Relaxed structures from a DFT study of Hf(NEtMe)4 adsorbed on 4H-SiC(0001), with one H on each top Si atom

They can include metastable forms and reference structures, such as a clean host or a free molecule. Learned potentials proposed many of the starting structures, and made any amorphous part.

A slab (C88H70HfN4Si76), relaxed in r2SCAN+rVV10 with the first 57 atoms held:
239
Lattice="13.4033 0 0 -6.7016 11.6076 0 0 0 35" pbc="T T F"
H 0 0 5
H 5.291 0.611 5
H 10.582 1.222 5
H 2.469 1.833 5
H 7.76 2.444 5
H -0.353 3.055 5
H 4.938 3.666 5
H 10.229 4.277 5
H 2.116 4.887 5
H 7.407 5.498 5
H -0.705 6.109 5
H 4.585 6.72 5
H -3.527 7.331 5
H 1.764 7.942 5
H 7.054 8.553 5
H -1.058 9.164 5
H 4.233 9.775 5
H -3.88 10.386 5
H 1.411 10.997 5
C 0 0 6.098
C 5.291 0.611 6.098
C 10.582 1.222 6.098
C 2.469 1.833 6.098
C 7.76 2.444 6.098
C -0.353 3.055 6.098
C 4.938 3.666 6.098
C 10.229 4.277 6.098
C 2.116 4.887 6.098
C 7.407 5.498 6.098
C -0.705 6.109 6.098
C 4.585 6.72 6.098
C -3.527 7.331 6.098
C 1.764 7.942 6.098
C 7.054 8.553 6.098
C -1.058 9.164 6.098
C 4.233 9.775 6.098
C -3.88 10.386 6.098
C 1.411 10.997 6.098
Si 3.527 0.407 6.729
Si 8.818 1.018 6.729
Si 0.705 1.629 6.729
Si 5.996 2.24 6.729
Si 11.287 2.851 6.729
Si 3.175 3.462 6.729
Si 8.465 4.073 6.729
Si 0.353 4.684 6.729
Si 5.644 5.295 6.729
Si -2.469 5.906 6.729
Si 2.822 6.517 6.729
Si 8.113 7.128 6.729
Si 0 7.738 6.729
Si 5.291 8.349 6.729
Si -2.822 8.96 6.729
Si 2.469 9.571 6.729
Si -5.644 10.182 6.729
Si -0.353 10.793 6.729
Si 4.938 11.404 6.729
C 3.527 0.407 8.617
C 8.818 1.018 8.617
C 0.705 1.629 8.617
C 5.996 2.24 8.617
C 11.287 2.851 8.617
C 3.175 3.462 8.617
C 8.465 4.073 8.617
C 0.353 4.684 8.617
C 5.644 5.295 8.617
C -2.469 5.906 8.617
C 2.822 6.517 8.617
C 8.113 7.128 8.617
C 0 7.739 8.617
C 5.291 8.349 8.617
C -2.822 8.96 8.617
C 2.469 9.571 8.617
C -5.644 10.182 8.617
C -0.353 10.793 8.617
C 4.938 11.404 8.617
Si 0 0 9.246
Si 5.291 0.611 9.246
Si 10.582 1.222 9.245
Si 2.469 1.833 9.245
Si 7.76 2.444 9.246
Si -0.353 3.055 9.245
Si 4.938 3.666 9.245
Si 10.229 4.277 9.245
Si 2.117 4.887 9.245
Si 7.407 5.498 9.246
Si -0.705 6.109 9.245
Si 4.585 6.72 9.246
Si -3.527 7.331 9.246
Si 1.764 7.942 9.245
Si 7.054 8.553 9.246
Si -1.058 9.164 9.245
Si 4.233 9.775 9.245
Si -3.88 10.386 9.246
Si 1.411 10.997 9.245
C 0 0 11.13
C 5.29 0.611 11.129
C 10.582 1.222 11.129
C 2.469 1.833 11.128
C 7.76 2.444 11.129
C -0.353 3.054 11.128
C 4.939 3.666 11.129
C 10.229 4.277 11.129
C 2.117 4.887 11.128
C 7.407 5.498 11.13
C -0.705 6.109 11.129
C 4.585 6.721 11.129
C -3.527 7.331 11.129
C 1.764 7.943 11.128
C 7.054 8.553 11.13
C -1.058 9.164 11.129
C 4.233 9.775 11.129
C -3.88 10.386 11.13
C 1.411 10.997 11.129
Si 1.764 0.204 11.764
Si 7.054 0.815 11.764
Si 12.345 1.426 11.764
Si 4.232 2.037 11.763
Si 9.523 2.647 11.764
Si 1.411 3.258 11.761
Si 6.702 3.869 11.765
Si -1.411 4.48 11.762
Si 3.88 5.091 11.763
Si 9.171 5.702 11.764
Si 1.059 6.314 11.762
Si 6.349 6.924 11.765
Si -1.764 7.535 11.763
Si 3.527 8.146 11.764
Si -4.585 8.757 11.764
Si 0.705 9.367 11.763
Si 5.996 9.979 11.765
Si -2.116 10.589 11.765
Si 3.175 11.201 11.762
C 1.764 0.204 13.656
C 7.054 0.815 13.656
C 12.345 1.426 13.657
C 4.232 2.038 13.654
C 9.523 2.647 13.657
C 1.41 3.257 13.652
C 6.702 3.869 13.658
C -1.411 4.48 13.654
C 3.881 5.091 13.654
C 9.171 5.702 13.656
C 1.06 6.314 13.653
C 6.349 6.924 13.657
C -1.763 7.535 13.655
C 3.527 8.146 13.657
C -4.585 8.757 13.655
C 0.705 9.368 13.654
C 5.996 9.979 13.658
C -2.116 10.588 13.659
C 3.176 11.201 13.653
Si 0 0 14.273
Si 5.289 0.613 14.272
Si 10.581 1.221 14.272
Si 2.469 1.834 14.271
Si 7.76 2.443 14.273
Si -0.352 3.056 14.272
Si 4.937 3.666 14.273
Si 10.229 4.277 14.272
Si 2.116 4.886 14.268
Si 7.407 5.498 14.273
Si -0.703 6.109 14.266
Si 4.584 6.72 14.273
Si -3.527 7.332 14.271
Si 1.763 7.944 14.274
Si 7.055 8.553 14.273
Si -1.056 9.162 14.275
Si 4.232 9.775 14.273
Si -3.881 10.386 14.272
Si 1.413 10.996 14.268
H 0.001 0.001 15.764
H 5.281 0.621 15.762
H 10.579 1.22 15.763
H 2.469 1.836 15.762
H 7.76 2.44 15.765
H -0.35 3.062 15.764
H 4.934 3.666 15.763
H 10.229 4.278 15.763
H 2.116 4.876 15.755
H 7.41 5.499 15.765
H -0.694 6.105 15.753
H 4.583 6.719 15.764
H -3.53 7.334 15.761
H 1.757 7.952 15.765
H 7.057 8.553 15.764
H -1.05 9.151 15.767
H 4.228 9.777 15.765
H -3.885 10.386 15.762
H 1.423 10.995 15.755
H -0.23 10.934 17.364
H 2.533 6.366 17.622
H -1.769 7.166 17.642
H 0.79 6.175 17.672
H -2.471 9.976 17.725
H -1.937 5.413 17.805
H 1.932 4.008 18.105
H 1.852 9.737 18.099
H 2.026 11.495 18.241
C 1.69 6.159 18.301
C -2.165 6.375 18.292
H -3.258 6.495 18.293
C -0.007 10.792 18.434
C 1.488 10.625 18.622
C -2.192 9.887 18.787
H 6.364 0.115 18.927
C 1.84 4.76 18.894
N -0.765 9.676 18.957
H 3.555 7.996 19.078
H -2.767 9.053 19.207
N 1.597 7.219 19.293
H -2.529 10.805 19.29
H 0.963 4.518 19.499
H 2.725 4.686 19.528
N -1.575 6.46 19.613
H 1.737 10.516 19.683
C 2.884 7.584 19.849
Hf -0.211 7.948 19.903
H -1.943 4.437 20.018
H 9.229 5.607 20.197
H 3.403 6.733 20.31
C -2.028 5.418 20.515
H 2.762 8.346 20.622
C 9.947 5.607 21.019
H -1.351 5.384 21.376
H -3.546 6.558 21.548
H 9.667 4.802 21.702
H -0.332 10.465 21.836
N 0.02 8.408 21.863
H 0.681 6.445 22.073
C -0.093 9.676 22.551
C 0.474 7.317 22.711
H 0.85 9.944 23.053
H 1.44 7.579 23.175
H -0.88 9.675 23.316
H -1.484 6.663 23.369
C -0.513 6.911 23.802
H -0.145 6.042 24.351
H -0.662 7.718 24.521

A slab (C88H70HfN4Si76), relaxed in r2SCAN+rVV10 with the first 57 atoms held:
239
Lattice="13.4033 0 0 -6.7016 11.6076 0 0 0 35" pbc="T T F"
H 0 0 5
H 5.291 0.611 5
H 10.582 1.222 5
H 2.469 1.833 5
H 7.76 2.444 5
H -0.353 3.055 5
H 4.938 3.666 5
H 10.229 4.277 5
H 2.116 4.887 5
H 7.407 5.498 5
H -0.705 6.109 5
H 4.585 6.72 5
H -3.527 7.331 5
H 1.764 7.942 5
H 7.054 8.553 5
H -1.058 9.164 5
H 4.233 9.775 5
H -3.88 10.386 5
H 1.411 10.997 5
C 0 0 6.098
C 5.291 0.611 6.098
C 10.582 1.222 6.098
C 2.469 1.833 6.098
C 7.76 2.444 6.098
C -0.353 3.055 6.098
C 4.938 3.666 6.098
C 10.229 4.277 6.098
C 2.116 4.887 6.098
C 7.407 5.498 6.098
C -0.705 6.109 6.098
C 4.585 6.72 6.098
C -3.527 7.331 6.098
C 1.764 7.942 6.098
C 7.054 8.553 6.098
C -1.058 9.164 6.098
C 4.233 9.775 6.098
C -3.88 10.386 6.098
C 1.411 10.997 6.098
Si 3.527 0.407 6.729
Si 8.818 1.018 6.729
Si 0.705 1.629 6.729
Si 5.996 2.24 6.729
Si 11.287 2.851 6.729
Si 3.175 3.462 6.729
Si 8.465 4.073 6.729
Si 0.353 4.684 6.729
Si 5.644 5.295 6.729
Si -2.469 5.906 6.729
Si 2.822 6.517 6.729
Si 8.113 7.128 6.729
Si 0 7.738 6.729
Si 5.291 8.349 6.729
Si -2.822 8.96 6.729
Si 2.469 9.571 6.729
Si -5.644 10.182 6.729
Si -0.353 10.793 6.729
Si 4.938 11.404 6.729
C 3.527 0.408 8.617
C 8.818 1.018 8.617
C 0.705 1.629 8.617
C 5.996 2.24 8.617
C 11.287 2.851 8.617
C 3.175 3.462 8.617
C 8.465 4.073 8.617
C 0.353 4.684 8.617
C 5.644 5.295 8.617
C -2.469 5.906 8.617
C 2.822 6.517 8.617
C 8.113 7.128 8.617
C 0 7.738 8.617
C 5.291 8.349 8.617
C -2.822 8.96 8.617
C 2.469 9.571 8.617
C -5.644 10.182 8.617
C -0.353 10.793 8.617
C 4.938 11.404 8.617
Si 0 0 9.246
Si 5.291 0.612 9.245
Si 10.582 1.222 9.245
Si 2.469 1.833 9.246
Si 7.76 2.444 9.246
Si -0.353 3.055 9.246
Si 4.939 3.666 9.246
Si 10.229 4.277 9.246
Si 2.116 4.888 9.246
Si 7.407 5.499 9.246
Si -0.705 6.109 9.246
Si 4.586 6.72 9.246
Si -3.527 7.331 9.245
Si 1.764 7.942 9.246
Si 7.054 8.553 9.245
Si -1.058 9.164 9.245
Si 4.233 9.775 9.245
Si -3.88 10.386 9.244
Si 1.411 10.997 9.245
C 0 0 11.129
C 5.291 0.612 11.128
C 10.582 1.223 11.129
C 2.469 1.833 11.129
C 7.76 2.444 11.13
C -0.352 3.055 11.129
C 4.939 3.666 11.13
C 10.229 4.277 11.13
C 2.116 4.888 11.13
C 7.408 5.499 11.13
C -0.705 6.109 11.13
C 4.586 6.72 11.13
C -3.527 7.331 11.128
C 1.764 7.942 11.129
C 7.054 8.553 11.128
C -1.058 9.164 11.128
C 4.233 9.775 11.129
C -3.88 10.387 11.127
C 1.41 10.997 11.129
Si 1.764 0.204 11.763
Si 7.054 0.815 11.764
Si 12.345 1.426 11.763
Si 4.233 2.037 11.764
Si 9.524 2.648 11.764
Si 1.411 3.259 11.764
Si 6.702 3.87 11.765
Si -1.411 4.481 11.764
Si 3.88 5.091 11.764
Si 9.171 5.703 11.765
Si 1.058 6.313 11.765
Si 6.349 6.924 11.765
Si -1.763 7.535 11.764
Si 3.527 8.146 11.764
Si -4.586 8.757 11.759
Si 0.706 9.368 11.763
Si 5.996 9.978 11.764
Si -2.115 10.59 11.761
Si 3.174 11.201 11.762
C -4.586 8.758 13.647
C 1.764 0.203 13.656
C 7.054 0.815 13.658
C 12.345 1.426 13.655
C 4.233 2.037 13.658
C 9.524 2.648 13.657
C 1.411 3.258 13.657
C 6.702 3.87 13.658
C -1.41 4.48 13.657
C 3.88 5.091 13.655
C 9.171 5.703 13.659
C 1.058 6.314 13.658
C 6.35 6.925 13.658
C -1.764 7.536 13.656
C 3.528 8.146 13.657
C 0.707 9.368 13.655
C 5.996 9.978 13.657
C -2.114 10.59 13.65
C 3.174 11.202 13.652
Si -0.001 -0.001 14.27
Si 5.29 0.61 14.272
Si 10.581 1.222 14.271
Si 2.469 1.832 14.273
Si 7.76 2.444 14.274
Si -0.353 3.054 14.273
Si 4.938 3.666 14.273
Si 10.229 4.277 14.273
Si 2.117 4.888 14.273
Si 7.408 5.5 14.277
Si -0.706 6.11 14.274
Si 4.586 6.719 14.271
Si -3.529 7.337 14.271
Si 1.764 7.943 14.274
Si 7.058 8.554 14.274
Si -1.058 9.165 14.27
Si 4.231 9.778 14.27
Si -3.877 10.383 14.264
Si 1.411 10.997 14.272
H 13.398 0.001 15.76
H 5.286 0.604 15.764
H 10.582 1.218 15.763
H 2.467 1.831 15.764
H 7.761 2.444 15.765
H -0.353 3.052 15.764
H 4.937 3.668 15.764
H 10.232 4.272 15.763
H 2.119 4.888 15.764
H 7.406 5.502 15.768
H -0.707 6.108 15.765
H 4.583 6.71 15.761
H -3.543 7.361 15.759
H 1.764 7.945 15.765
H 7.076 8.55 15.764
H -1.057 9.172 15.76
H 4.22 9.79 15.758
H -3.862 10.373 15.752
H 1.414 10.995 15.763
H 9.706 5.983 17.51
H -2 7.696 17.472
H 5.019 8.298 17.454
H -5.217 10.408 17.579
H 6.023 9.705 17.74
H 2.483 0.189 18.005
H -2.514 10.093 17.979
H 0.715 0.268 18.178
C 5.469 8.91 18.253
C -5.11 11.225 18.308
H 5.661 6.187 18.444
H 3.677 10.117 18.43
C 9.503 6.28 18.549
C -2.261 8.009 18.498
H -0.873 9.658 18.471
H 8.456 6.026 18.75
C -1.932 9.479 18.67
N -3.646 7.692 18.771
N 6.397 8.093 19.018
C 4.357 9.556 19.076
H 10.13 5.645 19.197
H -1.607 7.408 19.157
C 5.845 6.793 19.346
H 3.765 8.81 19.611
N -4.981 10.69 19.648
Hf 8.233 8.675 19.727
H -2.149 9.819 19.686
H 4.78 10.245 19.81
H 0.888 1.767 19.943
H 4.893 6.861 19.892
H 6.53 6.231 19.989
H 3.025 0.554 20.374
C 2.069 0.076 20.646
C 1.015 1.162 20.842
H 0.047 0.719 21.09
H -3.037 7.204 21.304
H 5.74 8.536 21.62
H -4.464 11.162 21.593
H 1.304 1.832 21.653
N 8.488 8.079 21.666
H 6.593 10.045 21.959
C -3.743 7.352 22.122
C 6.325 9.068 22.373
H 9.393 6.362 22.523
C 7.564 8.284 22.767
H -3.224 7.894 22.926
H 7.26 7.312 23.19
H 5.687 9.238 23.241
H 8.083 8.814 23.583

A slab (C88H70HfN4Si76), relaxed in r2SCAN+rVV10 with the first 57 atoms held:
239
Lattice="13.4033 0 0 -6.7016 11.6076 0 0 0 35" pbc="T T F"
H 0 0 5
H 5.291 0.611 5
H 10.582 1.222 5
H 2.469 1.833 5
H 7.76 2.444 5
H -0.353 3.055 5
H 4.938 3.666 5
H 10.229 4.277 5
H 2.116 4.887 5
H 7.407 5.498 5
H -0.705 6.109 5
H 4.585 6.72 5
H -3.527 7.331 5
H 1.764 7.942 5
H 7.054 8.553 5
H -1.058 9.164 5
H 4.233 9.775 5
H -3.88 10.386 5
H 1.411 10.997 5
C 0 0 6.098
C 5.291 0.611 6.098
C 10.582 1.222 6.098
C 2.469 1.833 6.098
C 7.76 2.444 6.098
C -0.353 3.055 6.098
C 4.938 3.666 6.098
C 10.229 4.277 6.098
C 2.116 4.887 6.098
C 7.407 5.498 6.098
C -0.705 6.109 6.098
C 4.585 6.72 6.098
C -3.527 7.331 6.098
C 1.764 7.942 6.098
C 7.054 8.553 6.098
C -1.058 9.164 6.098
C 4.233 9.775 6.098
C -3.88 10.386 6.098
C 1.411 10.997 6.098
Si 3.527 0.407 6.729
Si 8.818 1.018 6.729
Si 0.705 1.629 6.729
Si 5.996 2.24 6.729
Si 11.287 2.851 6.729
Si 3.175 3.462 6.729
Si 8.465 4.073 6.729
Si 0.353 4.684 6.729
Si 5.644 5.295 6.729
Si -2.469 5.906 6.729
Si 2.822 6.517 6.729
Si 8.113 7.128 6.729
Si 0 7.738 6.729
Si 5.291 8.349 6.729
Si -2.822 8.96 6.729
Si 2.469 9.571 6.729
Si -5.644 10.182 6.729
Si -0.353 10.793 6.729
Si 4.938 11.404 6.729
C 3.527 0.407 8.617
C 8.818 1.018 8.617
C 0.705 1.629 8.617
C 5.996 2.24 8.617
C 11.287 2.851 8.617
C 3.175 3.462 8.617
C 8.466 4.073 8.617
C 0.353 4.684 8.617
C 5.644 5.295 8.617
C -2.469 5.906 8.617
C 2.822 6.517 8.617
C 8.113 7.128 8.617
C 0 7.739 8.617
C 5.291 8.35 8.616
C -2.822 8.96 8.617
C 2.469 9.571 8.617
C -5.643 10.182 8.617
C -0.353 10.793 8.617
C 4.938 11.404 8.617
Si 0 0 9.246
Si 5.291 0.611 9.245
Si 10.582 1.222 9.245
Si 2.469 1.833 9.245
Si 7.76 2.444 9.245
Si -0.352 3.055 9.246
Si 4.939 3.666 9.245
Si 10.229 4.277 9.246
Si 2.116 4.887 9.245
Si 7.407 5.499 9.245
Si -0.706 6.109 9.245
Si 4.586 6.721 9.245
Si -3.527 7.331 9.246
Si 1.764 7.942 9.245
Si 7.055 8.553 9.246
Si -1.058 9.164 9.246
Si 4.233 9.775 9.245
Si -3.879 10.386 9.246
Si 1.411 10.997 9.245
C 0 0 11.129
C 5.291 0.611 11.129
C 10.583 1.223 11.129
C 2.469 1.833 11.128
C 7.76 2.444 11.129
C -0.352 3.055 11.13
C 4.939 3.666 11.128
C 10.229 4.277 11.129
C 2.116 4.888 11.128
C 7.408 5.499 11.129
C -0.706 6.109 11.129
C 4.586 6.721 11.128
C -3.527 7.331 11.129
C 1.764 7.943 11.128
C 7.055 8.553 11.129
C -1.058 9.165 11.13
C 4.234 9.775 11.129
C -3.879 10.386 11.13
C 1.412 10.997 11.128
Si 1.764 0.204 11.763
Si 7.055 0.815 11.763
Si 12.346 1.426 11.765
Si 4.233 2.036 11.762
Si 9.524 2.648 11.763
Si 1.412 3.258 11.765
Si 6.702 3.869 11.762
Si -1.41 4.48 11.765
Si 3.88 5.092 11.76
Si 9.171 5.702 11.764
Si 1.058 6.314 11.761
Si 6.349 6.924 11.764
Si -1.763 7.535 11.764
Si 3.528 8.146 11.764
Si -4.585 8.757 11.764
Si 0.706 9.368 11.763
Si 5.997 9.979 11.764
Si -2.116 10.59 11.766
Si 3.176 11.201 11.762
C 3.88 5.093 13.65
C 1.764 0.204 13.654
C 7.055 0.814 13.654
C 12.346 1.426 13.658
C 4.233 2.035 13.652
C 9.524 2.648 13.655
C 1.413 3.259 13.659
C 6.702 3.869 13.655
C -1.41 4.48 13.658
C 9.171 5.702 13.657
C 1.057 6.315 13.651
C 6.349 6.924 13.656
C -1.763 7.535 13.656
C 3.528 8.146 13.657
C -4.585 8.756 13.655
C 0.707 9.369 13.656
C 5.997 9.979 13.657
C -2.116 10.591 13.661
C 3.177 11.201 13.652
Si 0.001 0.001 14.273
Si 5.293 0.614 14.278
Si 10.582 1.222 14.272
Si 2.472 1.831 14.275
Si 7.76 2.443 14.269
Si -0.351 3.055 14.275
Si 4.936 3.666 14.262
Si 10.229 4.276 14.273
Si 2.117 4.892 14.267
Si 7.407 5.498 14.272
Si -0.704 6.11 14.272
Si 4.585 6.719 14.271
Si -3.527 7.332 14.273
Si 1.764 7.942 14.272
Si 7.055 8.553 14.273
Si -1.057 9.163 14.273
Si 4.233 9.776 14.272
Si -3.882 10.386 14.272
Si 1.415 10.998 14.268
H 4.926 3.67 15.749
H 0.004 0.001 15.764
H 5.298 0.63 15.771
H 10.577 1.22 15.763
H 2.48 1.818 15.765
H 7.762 2.439 15.759
H -0.35 3.055 15.766
H 10.226 4.275 15.764
H 2.117 4.912 15.755
H 7.407 5.497 15.763
H -0.7 6.111 15.763
H 4.584 6.712 15.763
H -3.526 7.334 15.764
H 1.762 7.94 15.763
H 7.056 8.552 15.763
H -1.053 9.156 15.763
H 4.23 9.778 15.763
H -3.895 10.384 15.761
H 1.428 11.003 15.757
H 2.08 3.442 17.521
H -2.261 10.588 17.451
H 0.094 10.839 17.509
H 6.026 3.131 17.582
H 3.745 3.945 17.736
H 7.598 3.78 18.042
H 7.897 1.392 18.105
H 6.16 4.824 18.055
C 2.832 3.689 18.287
C 6.524 3.813 18.286
H 2.173 5.753 18.377
C -2.276 10.873 18.513
C 0.078 11.201 18.55
H 8.893 0.009 18.57
H 1.309 1.457 18.631
H -3.26 11.311 18.71
N 5.494 0.196 18.831
C 7.954 0.528 18.77
N 3.082 2.517 19.107
C 2.375 4.924 19.06
H -2.197 9.945 19.1
H 0.207 10.298 19.173
C 1.859 1.847 19.503
H 1.461 4.731 19.626
N 6.271 3.399 19.651
H 7.983 0.897 19.799
Hf 4.91 1.901 19.801
H 3.15 5.238 19.762
H 7.144 6.074 19.785
H 1.17 2.505 20.052
H 2.076 1.001 20.163
H 8.171 3.879 20.394
C 7.109 4.066 20.629
C 6.884 5.573 20.719
H 5.837 5.794 20.94
H -1.029 11.034 21.394
H 7.501 6.006 21.509
H 6.921 3.609 21.605
N 4.776 1.296 21.748
H 2.888 3.347 21.707
H 4.499 4.021 21.972
C 5.241 0.001 22.215
C 3.702 3.426 22.429
H -2.28 11.017 22.649
C 4.208 2.057 22.847
H 6.008 0.108 22.996
H 3.382 1.491 23.309
H 3.334 3.979 23.295
H 4.966 2.175 23.639

A slab (C88H70HfN4Si76), relaxed in r2SCAN+rVV10 with the first 57 atoms held:
239
Lattice="13.4033 0 0 -6.7016 11.6076 0 0 0 35" pbc="T T F"
H 0 0 5
H 5.291 0.611 5
H 10.582 1.222 5
H 2.469 1.833 5
H 7.76 2.444 5
H -0.353 3.055 5
H 4.938 3.666 5
H 10.229 4.277 5
H 2.116 4.887 5
H 7.407 5.498 5
H -0.705 6.109 5
H 4.585 6.72 5
H -3.527 7.331 5
H 1.764 7.942 5
H 7.054 8.553 5
H -1.058 9.164 5
H 4.233 9.775 5
H -3.88 10.386 5
H 1.411 10.997 5
C 0 0 6.098
C 5.291 0.611 6.098
C 10.582 1.222 6.098
C 2.469 1.833 6.098
C 7.76 2.444 6.098
C -0.353 3.055 6.098
C 4.938 3.666 6.098
C 10.229 4.277 6.098
C 2.116 4.887 6.098
C 7.407 5.498 6.098
C -0.705 6.109 6.098
C 4.585 6.72 6.098
C -3.527 7.331 6.098
C 1.764 7.942 6.098
C 7.054 8.553 6.098
C -1.058 9.164 6.098
C 4.233 9.775 6.098
C -3.88 10.386 6.098
C 1.411 10.997 6.098
Si 3.527 0.407 6.729
Si 8.818 1.018 6.729
Si 0.705 1.629 6.729
Si 5.996 2.24 6.729
Si 11.287 2.851 6.729
Si 3.175 3.462 6.729
Si 8.465 4.073 6.729
Si 0.353 4.684 6.729
Si 5.644 5.295 6.729
Si -2.469 5.906 6.729
Si 2.822 6.517 6.729
Si 8.113 7.128 6.729
Si 0 7.738 6.729
Si 5.291 8.349 6.729
Si -2.822 8.96 6.729
Si 2.469 9.571 6.729
Si -5.644 10.182 6.729
Si -0.353 10.793 6.729
Si 4.938 11.404 6.729
C 3.527 0.407 8.617
C 8.818 1.018 8.617
C 0.705 1.629 8.617
C 5.996 2.24 8.617
C 11.287 2.851 8.617
C 3.174 3.462 8.617
C 8.465 4.073 8.617
C 0.352 4.684 8.617
C 5.644 5.295 8.617
C -2.469 5.906 8.617
C 2.822 6.517 8.617
C 8.113 7.128 8.617
C 0 7.738 8.617
C 5.291 8.349 8.617
C -2.822 8.96 8.617
C 2.469 9.571 8.617
C -5.644 10.182 8.617
C -0.353 10.793 8.617
C 4.938 11.404 8.617
Si 0 0 9.246
Si 5.291 0.611 9.246
Si 10.582 1.222 9.246
Si 2.469 1.833 9.245
Si 7.76 2.443 9.245
Si -0.353 3.054 9.245
Si 4.938 3.666 9.245
Si 10.229 4.277 9.245
Si 2.116 4.887 9.245
Si 7.407 5.499 9.246
Si -0.706 6.109 9.245
Si 4.585 6.72 9.246
Si -3.527 7.331 9.246
Si 1.764 7.942 9.245
Si 7.054 8.553 9.246
Si -1.058 9.164 9.246
Si 4.232 9.775 9.246
Si -3.88 10.386 9.245
Si 1.411 10.997 9.246
C 0 0 11.129
C 5.291 0.611 11.129
C 10.582 1.221 11.129
C 2.469 1.832 11.128
C 7.76 2.443 11.129
C -0.353 3.054 11.129
C 4.938 3.665 11.128
C 10.229 4.277 11.129
C 2.116 4.887 11.128
C 7.407 5.499 11.129
C -0.706 6.109 11.129
C 4.585 6.721 11.129
C -3.527 7.331 11.129
C 1.764 7.943 11.129
C 7.054 8.553 11.13
C -1.058 9.163 11.129
C 4.232 9.775 11.13
C -3.88 10.386 11.128
C 1.411 10.996 11.13
Si 1.764 0.204 11.764
Si 7.054 0.815 11.764
Si 12.345 1.425 11.764
Si 4.233 2.037 11.763
Si 9.524 2.647 11.763
Si 1.411 3.257 11.761
Si 6.702 3.869 11.762
Si -1.411 4.48 11.764
Si 3.88 5.091 11.762
Si 9.17 5.702 11.764
Si 1.057 6.314 11.761
Si 6.349 6.924 11.765
Si -1.764 7.535 11.764
Si 3.527 8.145 11.765
Si -4.585 8.757 11.763
Si 0.706 9.367 11.765
Si 5.996 9.979 11.764
Si -2.116 10.589 11.763
Si 3.174 11.2 11.765
C 1.764 0.204 13.657
C 7.054 0.815 13.657
C 12.345 1.425 13.657
C 4.233 2.037 13.656
C 9.524 2.647 13.655
C 1.41 3.257 13.651
C 6.701 3.869 13.652
C -1.411 4.48 13.657
C 3.879 5.091 13.653
C 9.17 5.702 13.657
C 1.057 6.314 13.651
C 6.349 6.923 13.658
C -1.764 7.534 13.658
C 3.527 8.145 13.658
C -4.584 8.757 13.654
C 0.706 9.367 13.658
C 5.996 9.979 13.655
C -2.117 10.588 13.654
C 3.174 11.2 13.658
Si 0 -0.001 14.273
Si 5.289 0.61 14.271
Si 10.581 1.222 14.273
Si 2.469 1.834 14.272
Si 7.76 2.445 14.271
Si -0.352 3.055 14.272
Si 4.939 3.667 14.27
Si 10.228 4.276 14.273
Si 2.114 4.887 14.261
Si 7.406 5.496 14.274
Si -0.705 6.109 14.272
Si 4.585 6.719 14.276
Si -3.529 7.331 14.273
Si 1.763 7.94 14.273
Si 7.056 8.554 14.269
Si -1.059 9.164 14.273
Si 4.233 9.774 14.274
Si -3.879 10.385 14.272
Si 1.41 10.997 14.275
H 2.101 4.888 15.746
H 5.283 0.601 15.761
H 10.58 1.224 15.764
H 2.47 1.838 15.764
H 7.767 2.451 15.761
H -0.346 3.056 15.763
H 4.943 3.678 15.759
H 10.226 4.275 15.764
H 7.402 5.482 15.764
H -0.699 6.109 15.763
H 4.584 6.71 15.768
H -3.532 7.332 15.764
H 1.764 7.935 15.764
H 7.063 8.563 15.758
H -1.06 9.166 15.764
H 4.233 9.773 15.765
H -3.878 10.384 15.763
H 1.41 10.998 15.766
H 6.701 11.605 15.764
H 6.265 1.96 17.498
H 5.511 8.264 17.526
H 3.627 4.777 17.576
H 7.552 6.99 17.554
H 4.674 2.598 17.866
H 2.37 3.625 18.023
H 2.027 5.368 18.024
H 3.283 7.321 18.13
C 5.598 2.235 18.331
C 2.789 4.611 18.271
H 4.845 0.209 18.487
H 8.215 2.978 18.521
C 7.327 6.727 18.598
C 5.298 7.973 18.569
H 3.416 9.016 18.609
H 7.794 5.755 18.785
N 5.897 6.685 18.849
C 3.8 8.012 18.798
C 5.265 0.981 19.138
N 6.201 3.313 19.097
H 7.831 7.47 19.237
H 5.783 8.746 19.191
C 7.589 3.051 19.425
H 6.15 0.561 19.62
N 3.235 4.729 19.642
H 0.821 3.278 19.735
Hf 5.239 4.988 19.79
H 3.547 7.738 19.827
H 4.531 1.211 19.913
H 7.724 2.118 19.991
H 7.997 3.853 20.049
H 1.479 5.601 20.381
C 2.157 4.76 20.61
C 1.34 3.472 20.675
H 1.986 2.617 20.887
H 6.195 7.367 21.407
H 0.585 3.538 21.461
H 2.591 4.968 21.593
H 5.877 2.565 21.715
N 5.709 5.348 21.747
H 4.199 3.063 21.947
C 6.157 6.645 22.224
C 5.183 3.019 22.424
H 7.16 6.588 22.673
C 5.65 4.401 22.846
H 5.483 7.042 22.998
H 5.101 2.362 23.29
H 6.639 4.319 23.326
H 4.974 4.791 23.625

The free adsorbate (C12H32HfN4), relaxed in r2SCAN+rVV10:
49
C12H32HfN4
Hf 0.015 0.375 -0.114
C -3.092 -2.063 0.848
C -1.707 -2.161 0.213
N -1.36 -1.042 -0.645
C -2.095 -1.026 -1.893
H -3.175 -1.14 1.427
H -3.88 -2.061 0.093
H -3.275 -2.908 1.515
H -1.633 -3.103 -0.355
H -0.96 -2.233 1.013
H -1.757 -0.198 -2.521
H -1.941 -1.958 -2.46
H -3.179 -0.905 -1.756
C -0.477 -0.901 3.733
C 0.546 -0.341 2.748
N 0.049 0.727 1.894
C -0.267 1.943 2.613
H -1.363 -1.26 3.207
H -0.794 -0.142 4.45
H -0.05 -1.732 4.299
H 1.429 0.011 3.308
H 0.909 -1.157 2.107
H -1.126 1.83 3.288
H -0.506 2.744 1.911
H 0.585 2.28 3.224
C 2.193 -2.744 -1.324
C 1.993 -1.294 -1.755
N 1.83 -0.365 -0.648
C 3.07 -0.062 0.037
H 1.327 -3.084 -0.753
H 3.08 -2.857 -0.698
H 2.312 -3.397 -2.191
H 2.84 -0.974 -2.383
H 1.102 -1.241 -2.392
H 3.539 -0.947 0.489
H 2.891 0.655 0.843
H 3.807 0.384 -0.648
C 1.644 2.578 -2.409
C 0.216 2.973 -2.083
N -0.403 2.084 -1.126
C -1.76 2.491 -0.803
H 2.077 3.276 -3.128
H 1.687 1.574 -2.834
H 2.264 2.583 -1.51
H -0.38 2.997 -3.011
H 0.202 4.004 -1.694
H -2.411 2.5 -1.69
H -1.796 3.492 -0.35
H -2.219 1.796 -0.082
